Computed properties of NaLuPo2 (R-3m)

The starting structure is a guess, made by putting other elements into another crystal's structure, with its cell estimated from like compounds, by learned potentials and a fit to DFT's volumes.

How was it computed?
The geometry is from r2SCAN (our DFT code, 600 eV cutoff) under symmetry constraints. Single-point runs followed with the hybrid HSE06 (our DFT code). Values from PBEsol (our DFT code) follow a separate relaxation.

Computing times, on virtual CPUs of a shared AMD EPYC server
Method | k-points | One run
r2SCAN (our DFT code) | 8×8×8 | 74 s on 1 CPU
PBEsol (our DFT code) | 8×8×8 | 59 s on 1 CPU
revTPSS (VASP) | 8×8×8 | not given
TASK (VASP) | 8×8×8 | not given
HSE06 (our DFT code) | 4×4×4 | 59 s on 2 CPUs
DD-PBE0 (our DFT code) | 4×4×4 | 63 s on 2 CPUs
One run is the wall time to compute the 4-atom cell from scratch, at fixed geometry with those k-points, plus any analysis of its bands, orbitals and charges, which differs between methods. One run of DD-PBE0 (our DFT code) leaves out the run for its permittivity.

Spin-orbit coupling splits the 6p bands of Po by 2 eV or more, so the gaps, masses and densities of states of a method without it are rough.

Where are the atoms?
The crystal is trigonal (R-3m). Its primitive cell in POSCAR format:
NaLuPo2
1.0
-2.2271 0 -3.8574
-2.2271 0 3.8574
2.2271 7.6974 1.2858
Na Lu Po
1 1 2
Direct
0 0 0
0 0.5 0.5
0.4872 0.2436 0.7307
0.5128 0.7564 0.2693

Na has 6 Po at 3.30 Å; Lu has 6 Po at 3.13 Å.

What is known of its stability?
At 0 K, r2SCAN finds no imaginary vibration at the zone centre.

What does the calculation predict?
Property | Method and value
Band gap (eV) | r2SCAN gives 1.41, HSE06 gives 1.69, PBEsol gives 0.86
Formation energy (eV/atom) | r2SCAN gives −1.216, PBEsol gives −0.958
Volume per atom (Å³) | r2SCAN gives 33.06, PBEsol gives 32.08
Mean static permittivity | r2SCAN gives 15.5
Bulk modulus (GPa) | PBEsol gives 30
Harmonic-mean electron mass (m_e) | r2SCAN gives 0.445, PBEsol gives 0.410

In r2SCAN the gap is indirect; the valence edge is mainly Po p; the conduction edge is mainly Lu d. TASK in the program VASP disagrees on the band gap, giving 2.24 eV.